Relaxed structures from a DFT study of interstitial H at the I2 stacking fault on (0001) in CdS (P63mc)

They can include metastable forms and reference structures, such as a clean host or a free molecule. Learned potentials proposed many of the starting structures, and made any amorphous part.

A guest at one site (Cd96HS96, charge +1), relaxed in r2SCAN:
193
Lattice="12.4917 -7.2121 0 0 14.4242 0 -2.082 -1.202 27.0713" pbc="T T T"
Cd 0 -0.002 0.048
S 6.251 -3.611 2.525
S 10.408 -3.588 2.527
S 4.181 -0.01 2.526
S 8.328 -0.002 2.524
S 2.083 3.624 2.526
S 6.24 3.601 2.525
S 10.394 3.593 2.526
S 0 7.217 2.525
S 4.164 7.21 2.524
S 8.31 7.202 2.526
S 2.098 10.805 2.527
S 0 -0.002 2.636
Cd 10.353 -5.979 3.325
Cd 4.175 -2.412 3.348
Cd 2.138 1.233 3.325
Cd 0 4.819 3.348
Cd 8.317 4.8 3.348
Cd 0 11.953 3.325
Cd 8.319 -2.398 3.353
Cd 6.257 1.204 3.353
Cd 10.407 1.189 3.353
Cd 4.172 4.814 3.353
Cd 2.084 8.401 3.353
Cd 6.235 8.416 3.353
S 10.358 -5.982 5.919
S 4.175 -2.412 5.903
S 8.32 -2.402 5.907
S 2.133 1.23 5.919
S 6.252 1.205 5.907
S 10.41 1.193 5.907
S 0 4.82 5.903
S 4.171 4.81 5.907
S 8.316 4.8 5.903
S 2.081 8.405 5.907
S 6.239 8.418 5.907
S 0 11.96 5.919
Cd 0 -0.001 6.081
Cd 10.412 -3.559 6.743
Cd 4.204 -0.027 6.743
Cd 8.328 -0.001 6.742
Cd 10.367 3.582 6.743
Cd 2.08 3.653 6.743
Cd 4.164 7.211 6.742
Cd 8.287 7.185 6.743
Cd 2.124 10.794 6.743
Cd 6.254 -3.612 6.755
Cd 6.237 3.6 6.755
Cd 0 7.22 6.755
S 6.251 -3.61 9.302
S 10.408 -3.564 9.29
S 4.202 -0.021 9.29
S 8.328 -0.001 9.291
S 2.084 3.648 9.29
S 6.241 3.602 9.302
S 10.374 3.581 9.29
S 0 7.217 9.302
S 4.164 7.211 9.291
S 8.289 7.191 9.29
S 2.118 10.793 9.29
S 0 -0.001 9.682
Cd 10.218 -5.901 10.169
Cd 4.181 -2.415 10.169
Cd 8.31 -2.386 10.154
Cd 6.272 1.207 10.154
Cd 10.402 1.175 10.154
Cd 2.274 1.312 10.17
Cd 0 4.826 10.169
Cd 4.182 4.826 10.154
Cd 8.311 4.797 10.168
Cd 2.09 8.387 10.154
Cd 6.22 8.419 10.154
Cd 0 11.798 10.169
H 0 -0.001 11.03
S 10.4 -6.005 12.701
S 4.171 -2.409 12.701
S 8.33 -2.407 12.694
S 2.093 1.207 12.703
S 6.244 1.2 12.694
S 10.41 1.203 12.694
S 0 4.815 12.701
S 4.162 4.805 12.694
S 8.321 4.803 12.7
S 2.082 8.415 12.694
S 6.248 8.413 12.694
S 0 12.007 12.701
Cd 2.095 -1.211 13.544
Cd 6.253 -1.201 13.546
Cd 10.405 -1.199 13.547
Cd 0 2.418 13.544
Cd 8.327 2.397 13.545
Cd 2.087 6.014 13.546
Cd 6.24 6.011 13.545
Cd 10.397 6.001 13.544
Cd 4.166 9.609 13.547
Cd 8.314 -4.801 13.564
Cd 4.179 2.411 13.565
Cd 0 9.599 13.564
S 8.327 -4.809 16.096
S 2.08 -1.203 16.08
S 6.247 -1.203 16.085
S 10.409 -1.204 16.086
S 0 2.401 16.08
S 4.167 2.404 16.098
S 8.328 2.403 16.084
S 2.083 6.009 16.085
S 6.246 6.009 16.084
S 10.411 6.009 16.08
S 0 9.614 16.096
S 4.164 9.615 16.086
Cd 6.243 -3.606 16.932
Cd 10.412 -3.606 16.931
Cd 0 -0.002 16.928
Cd 4.164 -0.004 16.928
Cd 8.328 0 16.93
Cd 2.079 3.606 16.928
Cd 6.251 3.608 16.934
Cd 10.407 3.606 16.93
Cd 0 7.207 16.932
Cd 4.165 7.21 16.93
Cd 8.328 7.208 16.93
Cd 2.084 10.818 16.931
S 6.248 -3.609 19.473
S 10.411 -3.61 19.473
S -0.002 -0.003 19.469
S 4.161 -0.004 19.47
S 8.328 0.002 19.472
S 2.078 3.603 19.47
S 6.249 3.606 19.476
S 10.409 3.608 19.471
S 0 7.213 19.473
S 4.167 7.209 19.472
S 8.33 7.209 19.471
S 2.08 10.819 19.473
Cd 8.329 -4.813 20.306
Cd 2.078 -1.202 20.309
Cd 6.246 -1.203 20.299
Cd 10.409 -1.205 20.3
Cd 0 2.399 20.309
Cd 4.164 2.403 20.297
Cd 8.331 2.405 20.31
Cd 2.083 6.008 20.299
Cd 6.249 6.011 20.31
Cd 10.41 6.009 20.311
Cd -0.002 9.617 20.306
Cd 4.163 9.615 20.3
S 6.246 -1.203 22.846
S 10.409 -1.205 22.846
S 4.165 2.403 22.844
S 2.082 6.008 22.846
S 4.162 9.615 22.846
S 8.328 -4.817 22.855
S 2.075 -1.2 22.857
S 0 2.395 22.857
S 8.334 2.406 22.857
S 6.252 6.012 22.857
S 10.41 6.009 22.859
S -0.006 9.619 22.855
Cd 6.246 -3.608 23.668
Cd 10.409 -3.608 23.671
Cd -0.006 -0.005 23.699
Cd 4.164 -0.001 23.668
Cd 8.328 -0.002 23.669
Cd 2.082 3.604 23.668
Cd 6.245 3.604 23.671
Cd 10.41 3.611 23.699
Cd 0 7.211 23.668
Cd 4.164 7.211 23.669
Cd 8.334 7.208 23.699
Cd 2.082 10.816 23.671
S 6.244 -3.607 26.22
S 10.409 -3.606 26.224
S 4.165 -0.001 26.22
S 8.328 -0.003 26.221
S 2.083 3.605 26.22
S 6.244 3.603 26.223
S 0 7.209 26.22
S 4.162 7.211 26.221
S 2.083 10.816 26.224
S -0.011 -0.008 26.257
S 10.41 3.617 26.256
S 8.339 7.204 26.256
Cd 8.325 -4.803 27.039
Cd 2.089 -1.205 27.039
Cd 6.245 -1.204 27.041
Cd 10.41 -1.202 27.041
Cd 0.002 2.409 27.039
Cd 4.162 2.402 27.042
Cd 8.323 2.397 27.039
Cd 2.081 6.008 27.041
Cd 6.239 6.007 27.039
Cd 0.005 9.609 27.039
Cd 4.165 9.614 27.041

A guest at one site (Cd96HS96, charge +1), relaxed in r2SCAN:
193
Lattice="12.4917 -7.2121 0 0 14.4242 0 -2.082 -1.202 27.0713" pbc="T T T"
Cd 0.006 0.003 0.012
Cd 4.158 0.003 0.011
Cd 2.082 3.6 0.011
S 6.247 -3.607 2.534
S 10.408 -3.605 2.536
S 8.329 -0.001 2.534
S 6.247 3.607 2.536
S 10.407 3.605 2.534
S 0 7.214 2.534
S 4.163 7.214 2.534
S 8.326 7.211 2.534
S 2.082 10.816 2.536
S 0.01 0.006 2.57
S 4.153 0.006 2.568
S 2.082 3.594 2.568
Cd 10.402 -6.008 3.351
Cd 4.166 -2.411 3.351
Cd 8.326 -2.403 3.356
Cd 2.082 1.202 3.429
Cd 6.253 1.204 3.351
Cd 10.41 1.202 3.355
Cd -0.006 4.814 3.351
Cd 4.169 4.813 3.351
Cd 8.329 4.809 3.356
Cd 2.082 8.413 3.356
Cd 6.246 8.414 3.355
Cd -0.002 12.013 3.351
S 10.391 -6.001 5.91
S 4.165 -2.424 5.91
S 8.323 -2.401 5.911
S 6.264 1.211 5.91
S 10.41 1.202 5.909
S -0.017 4.82 5.91
S 4.18 4.82 5.91
S 8.332 4.811 5.911
S 2.082 8.408 5.911
S 6.246 8.414 5.909
S -0.002 12 5.91
S 2.082 1.202 6.017
Cd 6.254 -3.614 6.739
Cd 10.399 -3.6 6.733
Cd -0.057 -0.033 6.705
Cd 4.221 -0.033 6.705
Cd 8.338 -0.003 6.738
Cd 6.256 3.612 6.734
Cd 10.401 3.598 6.739
Cd 2.082 3.672 6.705
Cd -0.003 7.223 6.739
Cd 4.166 7.223 6.738
Cd 8.317 7.209 6.738
Cd 2.082 10.806 6.733
S 6.252 -3.609 9.293
S 10.399 -3.6 9.29
S -0.051 -0.03 9.297
S 4.215 -0.03 9.297
S 8.334 -0.004 9.292
S 6.256 3.612 9.29
S 10.403 3.603 9.293
S 2.082 3.665 9.297
S 0 7.22 9.293
S 4.163 7.22 9.292
S 8.321 7.208 9.292
S 2.082 10.806 9.29
Cd 2.082 1.202 9.456
Cd 10.371 -5.985 10.125
Cd 4.161 -2.45 10.126
Cd 8.319 -2.399 10.137
Cd 6.284 1.227 10.126
Cd 10.41 1.202 10.126
Cd -0.041 4.829 10.126
Cd 4.204 4.829 10.126
Cd 8.337 4.813 10.137
Cd 2.082 8.404 10.137
Cd 6.246 8.414 10.126
Cd 0.002 11.974 10.125
S 10.372 -6.026 12.673
S 4.196 -2.429 12.674
S 8.332 -2.406 12.685
S 6.283 1.186 12.674
S 10.41 1.202 12.676
S -0.005 4.849 12.674
S 4.169 4.849 12.674
S 8.324 4.806 12.685
S 2.082 8.419 12.685
S 6.246 8.414 12.676
S -0.033 11.996 12.674
S 2.082 1.202 13.076
Cd 8.301 -4.801 13.541
Cd 10.39 -1.183 13.542
Cd 8.354 2.411 13.542
Cd 2.082 6.027 13.55
Cd 6.265 6.029 13.542
Cd 10.395 6.002 13.549
Cd -0.007 9.59 13.542
Cd 4.171 9.59 13.542
Cd 2.082 -1.425 13.566
Cd 6.26 -1.211 13.55
Cd -0.194 2.516 13.566
Cd 4.357 2.516 13.566
H 2.082 1.203 14.424
S 8.329 -4.808 16.081
S 2.082 -1.215 16.096
S 6.252 -1.206 16.084
S 10.411 -1.204 16.082
S -0.011 2.41 16.096
S 4.175 2.41 16.096
S 8.326 2.404 16.082
S 2.082 6.017 16.084
S 6.245 6.008 16.082
S 10.404 6.006 16.083
S 0.001 9.617 16.081
S 4.163 9.617 16.082
Cd 6.247 -3.612 16.935
Cd -0.015 -0.009 16.936
Cd 4.178 -0.009 16.936
Cd 8.333 0.002 16.934
Cd 2.082 3.622 16.936
Cd 10.409 3.601 16.933
Cd -0.005 7.215 16.934
Cd 4.168 7.215 16.934
Cd 8.323 7.214 16.933
Cd 10.394 -3.598 16.955
Cd 6.261 3.615 16.957
Cd 2.082 10.799 16.955
S 6.245 -3.607 19.473
S 10.407 -3.605 19.486
S 0.001 0 19.47
S 4.162 0 19.471
S 8.327 0.001 19.472
S 2.082 3.604 19.47
S 6.248 3.607 19.488
S 10.412 3.607 19.472
S -0.001 7.212 19.473
S 4.164 7.211 19.472
S 8.329 7.213 19.472
S 2.081 10.815 19.486
Cd 8.324 -4.811 20.319
Cd 2.081 -1.202 20.314
Cd 6.245 -1.202 20.312
Cd 10.409 -1.198 20.317
Cd 0 2.403 20.314
Cd 4.163 2.403 20.315
Cd 8.334 2.403 20.317
Cd 2.082 6.009 20.312
Cd 6.248 6.015 20.317
Cd 10.41 6.01 20.313
Cd -0.004 9.613 20.319
Cd 4.167 9.613 20.317
S 8.329 -4.81 22.861
S 2.08 -1.2 22.856
S 6.243 -1.2 22.854
S 10.409 -1.204 22.858
S 0 2.401 22.856
S 4.161 2.402 22.857
S 8.331 2.405 22.858
S 2.082 6.007 22.854
S 6.248 6.013 22.858
S 10.412 6.011 22.855
S -0.001 9.618 22.861
S 4.162 9.617 22.858
Cd 6.246 -3.605 23.685
Cd 10.412 -3.608 23.692
Cd 0 0 23.695
Cd 4.161 -0.001 23.693
Cd 8.327 0 23.684
Cd 2.079 3.604 23.693
Cd 6.245 3.606 23.681
Cd 10.41 3.61 23.695
Cd 0.001 7.212 23.685
Cd 4.163 7.211 23.684
Cd 8.332 7.21 23.695
Cd 2.081 10.821 23.692
S 6.246 -3.606 26.231
S 10.416 -3.61 26.24
S 0 0 26.243
S 4.157 -0.003 26.241
S 8.327 0 26.231
S 2.076 3.602 26.241
S 6.244 3.605 26.229
S 10.41 3.613 26.242
S 0 7.213 26.231
S 4.163 7.212 26.231
S 8.334 7.208 26.242
S 2.081 10.825 26.24
Cd 8.327 -4.808 27.055
Cd 6.246 -1.202 27.054
Cd 10.409 -1.202 27.053
Cd 4.164 2.404 27.055
Cd 8.326 2.404 27.053
Cd 2.081 6.01 27.054
Cd 6.245 6.009 27.053
Cd 0 9.616 27.055
Cd 4.164 9.616 27.053

A guest at one site (Cd96HS96, charge +1), relaxed in r2SCAN:
193
Lattice="12.4917 -7.2121 0 0 14.4242 0 -2.082 -1.202 27.0713" pbc="T T T"
Cd 10.42 -3.612 -0.001
Cd 10.4 3.601 -0.001
Cd 4.164 7.223 0
H 4.163 -0.002 1.534
S 6.262 -3.613 2.535
S 10.411 -3.607 2.545
S -0.016 -0.012 2.534
S 8.342 -0.012 2.534
S 2.084 3.624 2.535
S 6.243 3.624 2.534
S 10.407 3.605 2.545
S -0.001 7.211 2.535
S 4.163 7.214 2.546
S 8.327 7.212 2.535
S 2.064 10.811 2.534
S 4.163 -0.001 2.877
Cd 10.394 -6.009 3.389
Cd 8.337 -2.41 3.407
Cd 10.424 1.203 3.388
Cd -0.009 4.819 3.389
Cd 4.164 4.82 3.408
Cd 8.336 4.82 3.389
Cd 2.075 8.4 3.389
Cd 6.251 8.4 3.388
Cd -0.011 12.014 3.407
Cd 4.163 -2.576 3.455
Cd 1.932 1.287 3.454
Cd 6.393 1.287 3.453
S 10.409 -6.011 5.929
S 8.325 -2.403 5.941
S 10.408 1.202 5.929
S -0.001 4.807 5.929
S 4.162 4.807 5.942
S 8.326 4.808 5.929
S 2.08 8.416 5.93
S 6.244 8.415 5.929
S 0 12.021 5.941
S 4.162 -2.412 5.971
S 2.073 1.206 5.97
S 6.25 1.206 5.969
Cd 6.256 -3.617 6.799
Cd 10.411 -3.608 6.777
Cd -0.017 -0.005 6.8
Cd 4.162 0 6.804
Cd 8.342 -0.004 6.798
Cd 2.077 3.621 6.799
Cd 6.248 3.622 6.798
Cd 10.406 3.605 6.777
Cd -0.002 7.212 6.774
Cd 4.162 7.216 6.778
Cd 8.326 7.212 6.774
Cd 2.067 10.807 6.8
S 6.245 -3.606 9.334
S 10.407 -3.606 9.318
S -0.003 -0.001 9.335
S 4.162 0 9.335
S 8.331 0.001 9.333
S 2.081 3.607 9.334
S 6.248 3.61 9.333
S 10.41 3.607 9.318
S 0 7.21 9.316
S 4.162 7.212 9.318
S 8.325 7.215 9.316
S 2.078 10.818 9.335
Cd 10.404 -6.008 10.159
Cd 4.162 -2.407 10.169
Cd 8.33 -2.404 10.164
Cd 2.077 1.204 10.169
Cd 6.248 1.205 10.163
Cd 10.417 1.206 10.159
Cd -0.006 4.809 10.159
Cd 4.164 4.811 10.164
Cd 8.334 4.814 10.159
Cd 2.08 8.409 10.16
Cd 6.243 8.41 10.16
Cd -0.005 12.019 10.17
S 10.408 -6.008 12.703
S 4.162 -2.402 12.713
S 8.324 -2.399 12.707
S 2.082 1.201 12.713
S 6.247 1.204 12.706
S 10.418 1.206 12.703
S -0.002 4.803 12.703
S 4.165 4.803 12.707
S 8.335 4.814 12.703
S 2.082 8.413 12.703
S 6.24 8.416 12.703
S 0.001 12.022 12.714
Cd 8.325 -4.806 13.528
Cd 6.243 -1.198 13.545
Cd 10.41 -1.199 13.529
Cd -0.002 2.401 13.544
Cd 4.165 2.401 13.545
Cd 8.332 2.408 13.526
Cd 2.081 6.007 13.528
Cd 6.248 6.01 13.529
Cd 10.414 6.016 13.546
Cd 0.006 9.618 13.546
Cd 4.159 9.617 13.544
Cd 2.082 -1.201 13.55
S 8.328 -4.807 16.076
S 2.083 -1.201 16.102
S 6.239 -1.196 16.096
S 10.411 -1.201 16.077
S 0 2.395 16.094
S 4.166 2.395 16.096
S 8.331 2.406 16.074
S 2.083 6.009 16.076
S 6.248 6.011 16.077
S 10.419 6.017 16.096
S 0.011 9.621 16.096
S 4.157 9.62 16.094
Cd 6.249 -3.607 16.902
Cd 10.408 -3.604 16.903
Cd 0.009 -0.003 16.945
Cd 4.158 -0.003 16.945
Cd 8.332 0.003 16.902
Cd 2.083 3.608 16.902
Cd 6.251 3.608 16.903
Cd 10.41 3.606 16.902
Cd 0.002 7.21 16.904
Cd 4.165 7.209 16.903
Cd 8.327 7.215 16.904
Cd 2.084 10.827 16.945
S 6.253 -3.609 19.454
S 10.405 -3.602 19.454
S 0.014 -0.006 19.507
S 4.153 -0.007 19.507
S 8.336 0.005 19.454
S 2.084 3.613 19.454
S 6.254 3.61 19.454
S 10.406 3.603 19.454
S 0.002 7.205 19.455
S 4.165 7.205 19.454
S 8.324 7.217 19.455
S 2.084 10.833 19.507
Cd 8.332 -4.809 20.284
Cd 6.264 -1.207 20.263
Cd 10.412 -1.202 20.282
Cd -0.002 2.421 20.264
Cd 4.169 2.421 20.264
Cd 8.328 2.403 20.284
Cd 2.084 6.013 20.285
Cd 6.248 6.011 20.282
Cd 10.396 6.005 20.264
Cd -0.01 9.606 20.264
Cd 4.178 9.605 20.264
Cd 2.084 -1.201 20.37
S 8.338 -4.813 22.838
S 6.283 -1.22 22.821
S 10.411 -1.202 22.836
S -0.001 2.445 22.821
S 4.167 2.445 22.821
S 8.32 2.399 22.838
S 2.083 6.02 22.838
S 6.247 6.01 22.836
S 10.375 5.992 22.821
S -0.032 9.595 22.821
S 4.199 9.595 22.821
S 2.083 -1.202 22.988
Cd -0.099 0.058 23.595
Cd 4.265 0.058 23.594
Cd 2.083 10.703 23.595
Cd 6.262 -3.615 23.667
Cd 10.4 -3.594 23.674
Cd 8.344 0.004 23.673
Cd 2.083 3.623 23.667
Cd 6.258 3.618 23.673
Cd 10.396 3.598 23.667
Cd -0.003 7.197 23.674
Cd 4.17 7.197 23.674
Cd 8.314 7.216 23.673
Cd 2.082 -1.201 26.058
S 6.257 -3.613 26.218
S 10.407 -3.604 26.225
S -0.06 0.036 26.189
S 4.226 0.036 26.187
S 8.331 0.002 26.225
S 2.083 3.619 26.219
S 6.249 3.608 26.224
S 10.399 3.6 26.218
S 0.001 7.21 26.225
S 4.164 7.21 26.225
S 8.326 7.214 26.224
S 2.082 10.749 26.188
Cd 4.198 -4.82 27.059
Cd 6.274 -1.226 27.058
Cd 0.007 2.442 27.06
Cd 4.158 2.44 27.059
Cd -2.081 6.011 27.059
Cd 6.246 6.011 27.059
Cd 10.383 5.986 27.058
Cd -0.034 9.605 27.059

A guest at one site (Cd96HS96, charge +1), relaxed in r2SCAN:
193
Lattice="12.4917 -7.2121 0 0 14.4242 0 -2.082 -1.202 27.0713" pbc="T T T"
Cd 6.254 -3.611 0.007
Cd 10.399 -3.593 0.026
Cd 8.343 0.006 0.009
Cd 12.485 0.021 0.007
Cd 6.256 3.62 0.026
Cd 10.401 3.601 0.007
Cd 4.17 7.233 0.009
Cd 8.313 7.218 0.007
Cd 2.082 10.813 0.026
Cd 4.312 -0.078 0.072
Cd 2.082 3.785 0.072
Cd 12.343 7.134 0.071
S 6.245 -3.598 2.548
S 8.327 0.008 2.549
S 10.411 3.614 2.548
S 0 7.218 2.548
S 4.164 7.219 2.549
S 8.329 7.221 2.548
S 10.411 -3.599 2.56
S -0.007 0.003 2.587
S 4.171 0.004 2.588
S 2.082 3.621 2.588
S 6.245 3.613 2.56
S 2.081 10.827 2.56
Cd 10.395 -5.998 3.417
Cd 4.167 -2.412 3.416
Cd 8.324 -2.395 3.396
Cd 2.081 1.209 3.421
Cd 6.261 1.215 3.417
Cd 10.411 1.21 3.394
Cd -0.012 4.826 3.416
Cd 4.176 4.826 3.417
Cd 8.332 4.818 3.396
Cd 2.081 8.418 3.396
Cd 6.247 8.422 3.394
Cd -0.003 12.012 3.417
S 8.327 -2.398 5.937
S 10.411 1.211 5.935
S 8.331 4.817 5.936
S 2.08 8.422 5.937
S 6.248 8.422 5.935
S 10.408 -6.002 5.952
S 4.162 -2.399 5.951
S 2.081 1.209 5.952
S 6.247 1.212 5.952
S -0.003 4.816 5.951
S 4.166 4.815 5.952
S 0 12.026 5.952
Cd 6.248 -3.6 6.781
Cd 10.405 -3.597 6.787
Cd -0.004 0.005 6.789
Cd 4.165 0.006 6.786
Cd 8.333 0.005 6.774
Cd 2.081 3.616 6.786
Cd 6.253 3.618 6.785
Cd 10.407 3.612 6.783
Cd -0.001 7.222 6.781
Cd 4.165 7.225 6.774
Cd 8.325 7.218 6.783
Cd 2.081 10.821 6.787
S 6.24 -3.595 9.324
S 10.409 -3.602 9.329
S 0 0.007 9.332
S 4.161 0.009 9.329
S 8.329 0.007 9.317
S 2.082 3.61 9.329
S 6.254 3.618 9.327
S 10.412 3.615 9.326
S 0 7.213 9.324
S 4.164 7.221 9.317
S 8.33 7.221 9.326
S 2.079 10.827 9.329
Cd 8.326 -2.396 10.146
Cd 6.248 1.21 10.143
Cd 10.41 1.208 10.145
Cd 4.166 4.817 10.143
Cd 2.081 8.419 10.146
Cd 6.245 8.423 10.145
Cd 10.411 -6.004 10.164
Cd 4.159 -2.394 10.161
Cd 2.08 1.208 10.166
Cd 0 4.81 10.161
Cd 8.335 4.82 10.163
Cd -0.001 12.029 10.164
S 10.412 -6.004 12.715
S 4.152 -2.39 12.711
S 8.327 -2.395 12.693
S 2.079 1.208 12.716
S 6.247 1.209 12.691
S 10.409 1.208 12.693
S 0 4.802 12.712
S 4.165 4.817 12.691
S 8.34 4.823 12.714
S 2.083 8.42 12.693
S 6.245 8.421 12.693
S 0 12.031 12.715
Cd 8.323 -4.798 13.516
Cd 6.246 -1.194 13.517
Cd 10.41 -1.194 13.517
Cd 4.169 2.414 13.515
Cd 8.327 2.411 13.517
Cd 2.082 6.017 13.517
Cd 6.245 6.017 13.517
Cd 0 9.618 13.516
Cd 4.164 9.624 13.517
Cd 2.074 -1.19 13.559
Cd 0 2.402 13.559
Cd 10.419 6.023 13.56
S 8.321 -4.797 16.069
S 2.069 -1.188 16.123
S 6.251 -1.197 16.07
S 10.409 -1.189 16.07
S 0 2.397 16.123
S 4.17 2.415 16.068
S 8.323 2.408 16.07
S 2.082 6.023 16.07
S 6.24 6.015 16.07
S 10.422 6.025 16.124
S 0 9.616 16.069
S 4.168 9.62 16.07
Cd 6.242 -3.596 16.902
Cd 10.397 -3.589 16.884
Cd 4.179 0.014 16.884
Cd 8.328 0.007 16.901
Cd 2.095 3.623 16.884
Cd 6.249 3.616 16.902
Cd 10.407 3.597 16.884
Cd 0 7.215 16.902
Cd 4.164 7.219 16.901
Cd 8.312 7.226 16.884
Cd 2.084 10.809 16.884
Cd 0 0.007 16.99
S 10.376 -3.577 19.441
S 4.199 0.026 19.441
S 2.116 3.635 19.441
S 10.408 3.573 19.441
S 8.292 7.238 19.441
S 2.083 10.785 19.441
S 6.236 -3.593 19.456
S 8.328 0.007 19.455
S 6.255 3.619 19.456
S 0 7.209 19.456
S 4.164 7.219 19.455
S 0 0.007 19.609
Cd 2.182 -1.252 20.215
Cd 0 2.527 20.215
Cd 10.31 5.96 20.215
Cd 8.312 -4.792 20.286
Cd 6.261 -1.198 20.292
Cd 10.405 -1.18 20.292
Cd 4.179 2.42 20.286
Cd 8.317 2.4 20.292
Cd 2.086 6.032 20.292
Cd 6.23 6.014 20.292
Cd 0 9.605 20.286
Cd 4.175 9.612 20.292
Cd 0 0.007 22.678
S 8.316 -4.794 22.837
S 2.143 -1.23 22.808
S 6.248 -1.196 22.843
S 10.41 -1.191 22.843
S 4.175 2.418 22.837
S 8.325 2.41 22.843
S 0 2.482 22.808
S 2.082 6.021 22.843
S 6.243 6.016 22.843
S 10.349 5.982 22.808
S 0 9.61 22.837
S 4.167 9.622 22.843
Cd 6.236 -3.593 23.69
Cd 10.375 -3.586 23.678
Cd 4.192 0.032 23.678
Cd 8.327 0.007 23.677
Cd 2.117 3.626 23.678
Cd 6.256 3.619 23.69
Cd 10.416 3.577 23.677
Cd 0 7.208 23.69
Cd 4.164 7.219 23.677
Cd 8.3 7.244 23.677
Cd 2.075 10.789 23.678
H 0 0.008 25.223
S 6.244 -3.597 26.235
S 10.392 -3.591 26.224
S 4.179 0.019 26.225
S 8.327 0.007 26.224
S 2.099 3.621 26.225
S 6.248 3.615 26.235
S 10.412 3.595 26.224
S 0 7.217 26.235
S 4.164 7.219 26.224
S 8.313 7.231 26.224
S 2.079 10.807 26.224
S 0 0.008 26.567
